Relaxed structures from a DFT study of C on N's site at the inversion domain boundary of the type IDB* on (10-10) in InN (P63mc)

They can include metastable forms and reference structures, such as a clean host or a free molecule. Learned potentials proposed many of the starting structures, and made any amorphous part.

A guest at one site (CIn144N143, charge -1), relaxed in r2SCAN:
288
Lattice="10.6427 0 0 0 11.4441 0 0 0 36.9844" pbc="T T T"
N 3.556 3.566 0.933
N 10.635 3.566 0.932
In 3.552 0.02 0.964
In 7.095 0.02 0.973
In 10.639 0.02 0.964
N 7.095 3.562 0.963
In 0.012 5.734 0.977
In 3.536 5.734 0.977
In 7.095 5.731 0.976
N 3.557 9.295 0.958
N 7.095 9.291 0.963
N 10.634 9.295 0.958
N 1.774 0.688 1.963
N 5.323 0.714 1.987
N 8.868 0.714 1.987
In 1.774 2.882 2.003
In 5.311 2.889 1.999
In 8.879 2.889 1.999
N 5.32 6.424 1.989
N 8.871 6.424 1.989
N 1.774 6.472 1.976
In 1.774 8.626 1.991
In 5.321 8.594 1.991
In 8.869 8.594 1.991
In 5.325 0.021 4.04
In 8.865 0.021 4.04
In 1.774 0.06 4.04
C 1.774 3.57 4.039
N 5.34 3.568 4.048
N 8.85 3.568 4.048
In 1.774 5.728 4.04
In 5.311 5.736 4.049
In 8.88 5.736 4.049
N 1.774 9.323 4.037
N 5.329 9.295 4.032
N 8.861 9.295 4.032
In 0.013 2.875 5.05
N 3.566 0.685 5.076
N 7.095 0.704 5.069
N 10.624 0.685 5.076
In 3.534 2.875 5.05
In 7.095 2.873 5.062
N 7.095 6.426 5.063
N 3.556 6.471 5.067
N 10.635 6.471 5.067
In 0.001 8.622 5.051
In 3.546 8.622 5.051
In 7.095 8.589 5.05
In 3.55 0.018 7.122
In 7.095 0.013 7.118
In 10.64 0.018 7.122
N 3.567 3.572 7.134
N 7.095 3.57 7.122
N 10.622 3.572 7.134
In 3.549 5.734 7.098
In 7.095 5.734 7.113
In 10.641 5.734 7.098
N 0 9.299 7.118
N 3.547 9.299 7.118
N 7.095 9.292 7.107
N 1.773 0.696 8.114
N 5.326 0.684 8.124
N 8.864 0.684 8.124
In 1.773 2.906 8.092
In 5.325 2.894 8.118
In 8.864 2.894 8.118
N 1.773 6.405 8.107
N 5.321 6.41 8.112
N 8.869 6.41 8.112
In 1.773 8.609 8.098
In 5.32 8.613 8.099
In 8.869 8.612 8.099
In 1.773 0.671 10.264
In 5.322 0.66 10.274
In 8.866 0.66 10.274
N 1.773 2.876 10.271
N 5.324 2.865 10.288
N 8.864 2.865 10.288
In 1.773 6.38 10.258
In 5.32 6.384 10.263
In 8.868 6.384 10.263
N 1.773 8.587 10.269
N 5.321 8.592 10.27
N 8.868 8.592 10.27
In 0.001 9.268 11.25
In 3.545 9.268 11.25
In 0 3.547 11.254
In 3.546 3.547 11.254
In 7.094 3.547 11.265
N -0.001 5.712 11.274
N 3.547 5.712 11.274
N 7.094 5.713 11.276
In 7.094 9.265 11.254
N 0.003 11.433 11.277
N 3.544 11.433 11.277
N 7.094 11.429 11.285
In 0 0.696 13.317
In 3.546 0.696 13.317
In 7.094 0.696 13.322
N 0 2.863 13.321
N 3.546 2.864 13.321
N 7.094 2.863 13.329
In 0 6.418 13.315
In 3.546 6.418 13.315
In 7.094 6.418 13.318
N -0.001 8.586 13.317
N 3.547 8.586 13.317
N 7.094 8.585 13.32
N 1.773 0.002 14.343
N 5.319 0.002 14.343
N 8.87 0.002 14.343
In 1.773 3.554 14.333
In 5.318 3.553 14.335
In 8.87 3.553 14.335
N 1.773 5.725 14.341
N 5.319 5.725 14.341
N 8.869 5.725 14.341
In 1.773 9.275 14.331
In 5.32 9.275 14.331
In 8.869 9.275 14.331
In 1.773 0.696 16.385
In 5.32 0.696 16.385
In 8.869 0.696 16.385
N 1.773 2.867 16.39
N 5.32 2.866 16.392
N 8.869 2.866 16.392
In 1.773 6.418 16.383
In 5.32 6.418 16.384
In 8.868 6.418 16.384
N 1.773 8.589 16.388
N 5.32 8.588 16.388
N 8.868 8.589 16.388
N 0 0.005 17.413
N 3.546 0.005 17.413
N 7.094 0.006 17.412
In 0 3.557 17.408
In 3.546 3.557 17.408
In 7.094 3.557 17.407
N -0.001 5.728 17.412
N 3.546 5.728 17.412
N 7.094 5.728 17.411
In -0.001 9.279 17.406
In 3.546 9.279 17.406
In 7.094 9.279 17.406
In -0.001 0.696 19.458
In 3.547 0.696 19.458
In 7.094 0.696 19.457
N -0.001 2.867 19.46
N 3.547 2.867 19.46
N 7.094 2.867 19.459
In -0.001 6.418 19.457
In 3.547 6.418 19.457
In 7.094 6.418 19.457
N -0.001 8.589 19.459
N 3.547 8.589 19.459
N 7.094 8.589 19.458
N 1.773 0.006 20.483
N 5.321 0.006 20.483
N 8.868 0.006 20.483
In 1.773 3.558 20.48
In 5.321 3.558 20.479
In 8.868 3.558 20.479
N 1.773 5.728 20.483
N 5.321 5.728 20.482
N 8.868 5.728 20.482
In 1.773 9.28 20.479
In 5.321 9.28 20.479
In 8.868 9.28 20.479
In 1.773 0.693 22.533
In 5.321 0.693 22.532
In 8.868 0.693 22.532
N 1.773 2.864 22.529
N 5.321 2.864 22.529
N 8.868 2.864 22.529
In 1.773 6.415 22.532
In 5.321 6.415 22.532
In 8.868 6.415 22.532
N 1.773 8.587 22.529
N 5.321 8.587 22.529
N 8.868 8.587 22.529
In -0.001 3.558 23.546
In 3.547 3.558 23.546
In 7.095 3.558 23.546
In -0.001 9.28 23.546
In 3.547 9.28 23.546
In 7.095 9.28 23.546
N -0.001 0.004 23.553
N 3.547 0.004 23.553
N 7.095 0.004 23.553
N -0.001 5.726 23.553
N 3.547 5.726 23.553
N 7.095 5.726 23.552
In 0 0.686 25.612
In 3.547 0.686 25.612
In 7.095 0.686 25.612
N 0 2.852 25.592
N 3.547 2.852 25.592
N 7.095 2.852 25.592
In 0 6.409 25.612
In 3.547 6.409 25.612
In 7.095 6.409 25.612
N 0 8.574 25.593
N 3.547 8.574 25.593
N 7.095 8.574 25.593
N 1.773 0.01 26.6
N 5.321 0.01 26.6
N 8.869 0.01 26.6
In 1.773 3.526 26.596
In 5.321 3.526 26.595
In 8.869 3.526 26.595
N 1.773 5.733 26.601
N 5.321 5.733 26.6
N 8.869 5.733 26.6
In 1.773 9.247 26.598
In 5.321 9.247 26.597
In 8.869 9.247 26.597
In 1.774 0.025 28.766
In 5.321 0.025 28.765
In 8.869 0.025 28.765
N 1.774 3.54 28.752
N 5.321 3.54 28.751
N 8.87 3.54 28.751
In 1.774 5.747 28.766
In 5.321 5.747 28.765
In 8.869 5.747 28.765
N 1.774 9.262 28.754
N 5.321 9.262 28.754
N 8.869 9.262 28.754
In 0 2.866 29.749
In 3.548 2.866 29.749
In 7.095 2.866 29.746
N 0 0.701 29.759
N 3.548 0.701 29.759
N 7.095 0.701 29.757
N 0 6.423 29.761
N 3.548 6.423 29.761
N 7.095 6.423 29.759
In 0 8.588 29.752
In 3.548 8.588 29.752
In 7.095 8.588 29.751
In 0 -0.001 31.817
In 3.548 -0.001 31.817
N -0.001 3.554 31.797
N 3.549 3.554 31.797
N 7.095 3.555 31.792
In 0 5.721 31.818
In 3.548 5.721 31.818
In 7.095 5.721 31.817
N 0 9.276 31.802
N 3.548 9.276 31.802
N 7.095 9.275 31.8
In 7.095 11.442 31.814
N 1.774 0.696 32.823
N 5.323 0.696 32.822
N 8.868 0.696 32.822
In 1.774 2.867 32.826
In 5.324 2.867 32.825
In 8.866 2.867 32.825
N 1.774 6.419 32.825
N 5.322 6.418 32.826
N 8.868 6.418 32.826
In 1.774 8.589 32.833
In 5.322 8.589 32.832
In 8.869 8.589 32.832
In 1.774 0.009 34.883
In 5.324 0.008 34.881
In 8.867 0.008 34.881
N 1.774 3.56 34.862
N 5.328 3.56 34.862
N 8.862 3.56 34.862
In 1.774 5.73 34.885
In 5.322 5.729 34.887
In 8.869 5.729 34.886
N 1.774 9.282 34.874
N 5.323 9.281 34.872
N 8.868 9.281 34.872
N 3.551 0.702 35.887
N 7.095 0.701 35.897
N 10.64 0.702 35.887
In 3.551 2.874 35.894
In 7.095 2.874 35.908
In 10.639 2.874 35.894
N -0.001 6.424 35.896
N 3.549 6.424 35.896
N 7.095 6.423 35.902
In 0 8.592 35.907
In 3.548 8.592 35.907
In 7.095 8.594 35.908

A guest at one site (CIn144N143, charge -1), relaxed in r2SCAN:
288
Lattice="10.6427 0 0 0 11.4441 0 0 0 36.9844" pbc="T T T"
In 0.014 0.021 0.971
In 3.534 0.021 0.971
In 7.095 0.019 0.959
N 3.556 3.613 0.959
N 7.095 3.568 0.963
N 10.635 3.613 0.959
In 7.095 5.735 0.969
In 0.002 5.767 0.968
In 3.546 5.767 0.968
N 3.566 9.271 0.951
N 7.095 9.29 0.958
N 10.624 9.271 0.951
C 1.774 0.708 1.99
N 5.34 0.708 1.98
N 8.85 0.708 1.98
In 1.774 2.867 1.987
In 5.311 2.875 1.978
In 8.88 2.874 1.978
N 5.329 6.434 1.995
N 8.862 6.434 1.995
N 1.774 6.463 1.99
In 1.774 8.643 1.988
In 5.325 8.603 1.987
In 8.866 8.603 1.987
In 1.774 0.021 4.026
In 5.311 0.028 4.029
In 8.879 0.029 4.029
N 5.319 3.562 4.038
N 8.871 3.562 4.038
In 5.321 5.733 4.037
In 8.87 5.733 4.037
In 1.774 5.765 4.037
N 5.323 9.296 4.04
N 8.868 9.296 4.04
N 1.774 3.61 4.051
N 1.774 9.27 4.064
In 0.013 2.866 5.043
In 3.535 2.866 5.043
In 7.095 2.863 5.043
In 7.095 8.596 5.046
N 3.556 0.702 5.095
N 7.095 0.698 5.063
N 10.635 0.702 5.095
N 3.557 6.43 5.07
N 7.095 6.425 5.065
N 10.634 6.43 5.07
In 3.552 8.596 5.055
In 10.639 8.596 5.055
In 3.551 0.011 7.125
In 7.095 0.01 7.11
In 10.639 0.011 7.125
N -0.001 3.566 7.11
N 3.549 3.566 7.11
N 7.095 3.565 7.105
In 0 5.729 7.112
In 3.548 5.729 7.112
In 7.095 5.73 7.111
N 3.551 9.289 7.118
N 7.095 9.288 7.108
N 10.64 9.289 7.118
N 1.774 0.681 8.124
N 5.329 0.68 8.125
N 8.862 0.68 8.125
In 1.774 2.887 8.099
In 5.322 2.885 8.098
In 8.869 2.885 8.098
N 1.774 6.404 8.113
N 5.323 6.403 8.115
N 8.868 6.403 8.115
In 1.774 8.611 8.1
In 5.324 8.61 8.102
In 8.867 8.61 8.102
In 1.774 0.666 10.273
In 5.324 0.665 10.273
In 8.866 0.665 10.273
N 1.774 2.873 10.271
N 5.322 2.873 10.27
N 8.869 2.873 10.27
In 1.774 6.385 10.265
In 5.322 6.384 10.267
In 8.869 6.384 10.267
N 1.774 8.592 10.27
N 5.323 8.591 10.272
N 8.868 8.591 10.272
In 0 3.548 11.253
In 3.548 3.548 11.253
In 7.095 3.547 11.254
N 0 5.713 11.276
N 3.547 5.713 11.276
N 7.095 5.712 11.278
In 0 9.269 11.252
In 3.548 9.269 11.252
In 7.095 9.269 11.255
N -0.001 11.434 11.28
N 3.549 11.434 11.28
N 7.095 11.433 11.284
In 0 0.697 13.321
In 3.548 0.697 13.321
In 7.095 0.697 13.323
N 0 2.864 13.318
N 3.548 2.864 13.318
N 7.095 2.864 13.319
In 0 6.419 13.318
In 3.548 6.419 13.318
In 7.095 6.419 13.319
N 0 8.586 13.318
N 3.548 8.586 13.318
N 7.095 8.586 13.32
N 1.774 0.003 14.343
N 5.321 0.003 14.344
N 8.87 0.003 14.344
In 1.774 3.554 14.333
In 5.321 3.554 14.333
In 8.869 3.554 14.333
N 1.774 5.725 14.341
N 5.321 5.725 14.341
N 8.869 5.725 14.341
In 1.774 9.276 14.333
In 5.321 9.275 14.334
In 8.869 9.275 14.334
In 1.774 0.696 16.386
In 5.321 0.696 16.387
In 8.869 0.696 16.387
N 1.774 2.866 16.388
N 5.321 2.866 16.388
N 8.869 2.866 16.388
In 1.774 6.418 16.385
In 5.321 6.418 16.386
In 8.869 6.418 16.386
N 1.774 8.588 16.387
N 5.321 8.588 16.388
N 8.869 8.588 16.388
N 0 0.005 17.413
N 3.547 0.005 17.413
N 7.095 0.005 17.413
In 0 3.557 17.408
In 3.547 3.557 17.408
In 7.095 3.557 17.408
N 0 5.727 17.412
N 3.547 5.727 17.412
N 7.095 5.727 17.412
In 0 9.278 17.408
In 3.547 9.278 17.408
In 7.095 9.278 17.408
In 0 0.695 19.459
In 3.548 0.695 19.459
In 7.095 0.695 19.459
N 0 2.866 19.458
N 3.548 2.866 19.458
N 7.095 2.866 19.458
In 0 6.417 19.458
In 3.548 6.417 19.458
In 7.095 6.417 19.458
N 0 8.588 19.458
N 3.548 8.588 19.458
N 7.095 8.588 19.458
N 1.774 0.005 20.482
N 5.321 0.005 20.482
N 8.869 0.005 20.482
In 1.774 3.557 20.481
In 5.321 3.557 20.481
In 8.869 3.557 20.481
N 1.774 5.727 20.482
N 5.321 5.727 20.482
N 8.869 5.727 20.482
In 1.774 9.279 20.48
In 5.321 9.279 20.48
In 8.869 9.279 20.48
In 1.774 0.692 22.533
In 5.321 0.692 22.533
In 8.869 0.692 22.533
N 1.774 2.863 22.528
N 5.321 2.863 22.529
N 8.869 2.863 22.529
In 1.774 6.414 22.533
In 5.321 6.414 22.534
In 8.869 6.414 22.534
N 1.774 8.585 22.528
N 5.321 8.585 22.528
N 8.869 8.585 22.528
In 0 3.557 23.548
In 3.548 3.557 23.548
In 7.095 3.557 23.548
In 0 9.279 23.547
In 3.547 9.279 23.547
In 7.095 9.279 23.547
N 0 0.002 23.551
N 3.547 0.002 23.551
N 7.095 0.003 23.552
N 0 5.725 23.552
N 3.548 5.725 23.552
N 7.095 5.724 23.552
In 0.001 0.686 25.612
In 3.547 0.686 25.612
In 7.095 0.685 25.613
N 0 2.851 25.593
N 3.547 2.851 25.593
N 7.095 2.851 25.593
In 0 6.407 25.614
In 3.547 6.407 25.614
In 7.095 6.407 25.614
N 0.001 8.572 25.591
N 3.547 8.572 25.591
N 7.095 8.572 25.592
N 1.774 0.009 26.598
N 5.321 0.008 26.596
N 8.87 0.008 26.596
In 1.774 3.524 26.6
In 5.321 3.524 26.6
In 8.869 3.524 26.599
N 1.774 5.731 26.6
N 5.321 5.731 26.6
N 8.869 5.731 26.6
In 1.774 9.246 26.598
In 5.321 9.246 26.597
In 8.869 9.246 26.597
In 1.774 0.026 28.765
In 5.32 0.026 28.763
In 8.871 0.026 28.763
N 1.774 3.541 28.755
N 5.32 3.541 28.754
N 8.87 3.541 28.754
In 1.774 5.748 28.768
In 5.321 5.747 28.767
In 8.87 5.747 28.767
N 1.774 9.263 28.752
N 5.32 9.263 28.751
N 8.87 9.263 28.751
N 7.095 0.703 29.748
In 7.095 8.588 29.747
N 0.001 0.703 29.757
N 3.547 0.703 29.757
In 0.001 2.867 29.755
In 3.547 2.867 29.755
In 7.095 2.867 29.752
N 0 6.425 29.76
N 3.548 6.425 29.76
N 7.095 6.424 29.758
In 0.001 8.59 29.752
In 3.547 8.59 29.752
In 0.002 0.003 31.817
In 3.546 0.003 31.817
In 7.095 0.001 31.805
N 0.002 3.557 31.802
N 3.546 3.557 31.803
N 7.095 3.557 31.799
In 0.001 5.724 31.819
In 3.547 5.724 31.819
In 7.095 5.723 31.817
N 0.001 9.279 31.799
N 3.548 9.279 31.799
N 7.095 9.278 31.793
N 1.774 0.699 32.823
N 5.326 0.7 32.809
N 8.865 0.7 32.809
In 1.774 2.869 32.838
In 5.322 2.87 32.833
In 8.869 2.87 32.833
N 1.774 6.424 32.825
N 5.323 6.421 32.824
N 8.868 6.421 32.824
In 1.774 8.596 32.834
In 5.323 8.592 32.826
In 8.868 8.592 32.826
In 1.774 0.025 34.894
In 5.326 0.013 34.869
In 8.865 0.013 34.869
N 1.774 3.561 34.878
N 5.322 3.565 34.872
N 8.869 3.565 34.872
In 1.774 5.731 34.885
In 5.321 5.732 34.884
In 8.87 5.732 34.884
N 1.774 9.295 34.87
N 5.327 9.285 34.864
N 8.864 9.285 34.863
N 3.568 0.706 35.874
N 7.095 0.706 35.886
N 10.623 0.707 35.874
In -0.001 2.874 35.919
In 3.549 2.874 35.919
In 7.095 2.876 35.904
N 0 6.434 35.888
N 3.548 6.434 35.888
N 7.095 6.426 35.898
In 3.55 8.603 35.897
In 7.095 8.597 35.902
In 10.641 8.603 35.897

A guest at one site (CIn144N143, charge -1), relaxed in r2SCAN:
288
Lattice="10.6427 0 0 0 11.4441 0 0 0 36.9844" pbc="T T T"
In 3.55 0.024 0.966
In 7.091 0.024 0.966
In -0.001 0.063 0.965
N 3.565 3.573 0.974
N 7.075 3.573 0.974
C 10.642 3.573 0.964
In -0.001 5.732 0.966
In 3.536 5.74 0.975
In 7.105 5.74 0.975
N -0.001 9.326 0.965
N 3.554 9.299 0.96
N 7.087 9.299 0.96
N 1.791 0.691 2.004
N 5.321 0.709 1.997
N 8.85 0.69 2.004
In 1.759 2.884 1.983
In 5.32 2.882 1.995
In 8.881 2.884 1.982
N 5.321 6.432 1.992
N 1.781 6.476 1.996
N 8.86 6.476 1.996
In 1.772 8.629 1.986
In 5.321 8.598 1.985
In 8.87 8.63 1.986
In 1.775 0.023 4.044
In 5.321 0.017 4.039
In 8.866 0.023 4.044
In 1.775 5.738 4.022
In 5.321 5.739 4.037
In 8.867 5.738 4.022
N 5.321 9.289 4.041
N 1.793 3.57 4.066
N 5.32 3.569 4.054
N 8.848 3.569 4.066
N 1.773 9.297 4.052
N 8.868 9.297 4.052
In -0.001 2.883 5.04
In -0.001 8.589 5.049
In 3.546 8.591 5.05
In 7.096 8.591 5.05
N -0.001 0.712 5.07
N 3.552 0.702 5.076
N 7.089 0.702 5.076
In 3.551 2.871 5.065
In 7.09 2.871 5.065
N -0.001 6.423 5.062
N 3.547 6.426 5.068
N 7.094 6.426 5.068
In 0 0.014 7.112
In 3.549 0.01 7.12
In 7.093 0.01 7.12
N -0.001 3.567 7.113
N 3.551 3.569 7.127
N 7.09 3.569 7.127
In 0 5.731 7.107
In 3.547 5.732 7.113
In 7.095 5.732 7.113
N 0 9.292 7.11
N 3.548 9.289 7.111
N 7.094 9.289 7.111
N 1.773 0.683 8.117
N 5.321 0.682 8.123
N 8.869 0.683 8.117
In 1.772 2.891 8.103
In 5.321 2.89 8.115
In 8.87 2.891 8.103
N 1.772 6.406 8.112
N 5.321 6.406 8.115
N 8.87 6.406 8.112
In 1.773 8.612 8.1
In 5.321 8.61 8.102
In 8.869 8.612 8.1
In 1.773 0.662 10.269
In 5.321 0.66 10.275
In 8.869 0.662 10.269
N 1.773 2.869 10.273
N 5.321 2.866 10.283
N 8.869 2.868 10.273
In 1.773 6.384 10.265
In 5.321 6.383 10.267
In 8.869 6.384 10.265
N 1.774 8.591 10.269
N 5.321 8.591 10.272
N 8.869 8.591 10.27
In 0 3.545 11.256
In 3.546 3.545 11.257
In 7.097 3.545 11.258
N 0 5.71 11.275
N 3.547 5.71 11.275
N 7.096 5.71 11.275
In 0 9.267 11.254
In 3.547 9.266 11.254
In 7.096 9.266 11.254
N 0 11.432 11.277
N 3.546 11.431 11.279
N 7.097 11.431 11.279
In 0 0.693 13.32
In 3.547 0.693 13.321
In 7.096 0.693 13.321
N 0 2.86 13.319
N 3.547 2.86 13.321
N 7.096 2.86 13.321
In 0 6.415 13.318
In 3.547 6.415 13.319
In 7.096 6.415 13.319
N 0 8.582 13.317
N 3.547 8.582 13.318
N 7.096 8.582 13.318
In 1.773 3.55 14.335
In 5.321 3.549 14.334
In 8.87 3.55 14.335
N 1.774 5.721 14.34
N 5.321 5.721 14.34
N 8.869 5.721 14.34
In 1.774 9.271 14.334
In 5.321 9.271 14.333
In 8.869 9.271 14.334
N 1.773 11.442 14.342
N 5.321 11.443 14.341
N 8.87 11.442 14.342
In 1.774 0.691 16.387
In 5.322 0.691 16.386
In 8.869 0.691 16.387
N 1.774 2.861 16.388
N 5.322 2.861 16.388
N 8.869 2.862 16.388
In 1.774 6.413 16.386
In 5.322 6.413 16.385
In 8.869 6.413 16.386
N 1.774 8.584 16.387
N 5.322 8.584 16.387
N 8.869 8.584 16.387
N 0 0 17.411
N 3.548 0 17.411
N 7.095 0 17.411
In 0 3.552 17.408
In 3.548 3.552 17.408
In 7.095 3.552 17.408
N 0 5.723 17.41
N 3.548 5.723 17.41
N 7.095 5.723 17.41
In 0 9.274 17.408
In 3.548 9.274 17.408
In 7.095 9.274 17.408
In 0 0.691 19.458
In 3.548 0.691 19.458
In 7.095 0.691 19.458
N 0 2.862 19.457
N 3.548 2.862 19.457
N 7.096 2.862 19.457
In 0 6.413 19.458
In 3.548 6.413 19.457
In 7.095 6.413 19.458
N 0 8.584 19.457
N 3.548 8.584 19.457
N 7.096 8.584 19.457
N 1.774 0.001 20.48
N 5.322 0.001 20.48
N 8.869 0.001 20.48
In 1.774 3.553 20.479
In 5.322 3.553 20.479
In 8.869 3.553 20.479
N 1.774 5.723 20.48
N 5.322 5.723 20.48
N 8.869 5.723 20.48
In 1.774 9.275 20.48
In 5.322 9.275 20.48
In 8.869 9.275 20.48
In 1.774 0.689 22.532
In 5.322 0.689 22.532
In 8.869 0.689 22.532
N 1.774 2.86 22.526
N 5.322 2.86 22.525
N 8.87 2.86 22.526
In 1.774 6.411 22.532
In 5.322 6.411 22.532
In 8.869 6.411 22.532
N 1.774 8.582 22.526
N 5.322 8.582 22.526
N 8.869 8.582 22.526
N 0 0 23.55
N 3.548 0 23.549
N 7.095 0 23.549
In 0 3.555 23.545
In 3.548 3.555 23.544
In 7.096 3.555 23.544
N 0 5.722 23.55
N 3.548 5.722 23.549
N 7.095 5.722 23.549
In 0 9.277 23.547
In 3.548 9.277 23.546
In 7.096 9.277 23.546
In 0 0.685 25.612
In 3.547 0.684 25.611
In 7.095 0.684 25.611
N 0 2.85 25.589
N 3.547 2.85 25.588
N 7.096 2.85 25.588
In 0 6.407 25.612
In 3.547 6.407 25.611
In 7.096 6.407 25.611
N 0 8.572 25.591
N 3.547 8.572 25.59
N 7.096 8.572 25.59
N 1.774 0.008 26.596
N 5.321 0.008 26.594
N 8.869 0.008 26.596
In 1.774 3.525 26.595
In 5.321 3.525 26.592
In 8.869 3.525 26.595
N 1.774 5.732 26.597
N 5.321 5.733 26.595
N 8.869 5.732 26.596
In 1.774 9.245 26.598
In 5.321 9.245 26.596
In 8.869 9.245 26.598
N 1.775 3.542 28.748
N 5.321 3.542 28.743
N 8.868 3.542 28.748
In 1.774 0.027 28.764
In 5.321 0.026 28.761
In 8.868 0.027 28.764
In 1.774 5.749 28.765
In 5.321 5.748 28.764
In 8.868 5.749 28.765
N 1.774 9.264 28.752
N 5.321 9.264 28.751
N 8.869 9.264 28.752
In 0 2.869 29.746
In 3.55 2.869 29.746
In 7.092 2.869 29.746
N 0 0.704 29.754
N 3.549 0.704 29.753
N 7.094 0.704 29.753
N 0 6.427 29.756
N 3.548 6.426 29.757
N 7.094 6.426 29.757
In 0 8.591 29.753
In 3.548 8.591 29.752
In 7.094 8.59 29.752
In 0 0.007 31.815
In 3.549 0.006 31.813
In 7.093 0.006 31.813
N 0 3.562 31.788
N 3.554 3.561 31.788
N 7.088 3.561 31.788
In 0 5.729 31.817
In 3.548 5.727 31.819
In 7.094 5.727 31.819
N 0 9.283 31.8
N 3.548 9.282 31.798
N 7.093 9.282 31.798
N 1.776 0.705 32.814
N 5.321 0.704 32.823
N 8.866 0.705 32.814
In 1.777 2.877 32.818
In 5.321 2.877 32.833
In 8.865 2.877 32.818
N 1.774 6.427 32.823
N 5.321 6.426 32.828
N 8.868 6.427 32.822
In 1.774 8.596 32.832
In 5.321 8.597 32.833
In 8.868 8.596 32.832
N 1.781 3.569 34.843
N 8.86 3.57 34.843
In 1.777 0.023 34.876
In 5.321 0.023 34.885
In 8.864 0.023 34.876
N 5.321 3.566 34.874
In 1.761 5.737 34.888
In 5.321 5.734 34.888
In 8.88 5.737 34.888
N 1.783 9.298 34.869
N 5.321 9.294 34.874
N 8.859 9.298 34.869
N -0.001 0.691 35.874
N 3.548 0.718 35.898
N 7.093 0.718 35.898
In -0.001 2.886 35.914
In 3.537 2.894 35.911
In 7.104 2.894 35.911
N 3.545 6.429 35.901
N 7.096 6.429 35.901
N -0.001 6.476 35.888
In -0.001 8.63 35.903
In 3.547 8.599 35.903
In 7.095 8.599 35.903
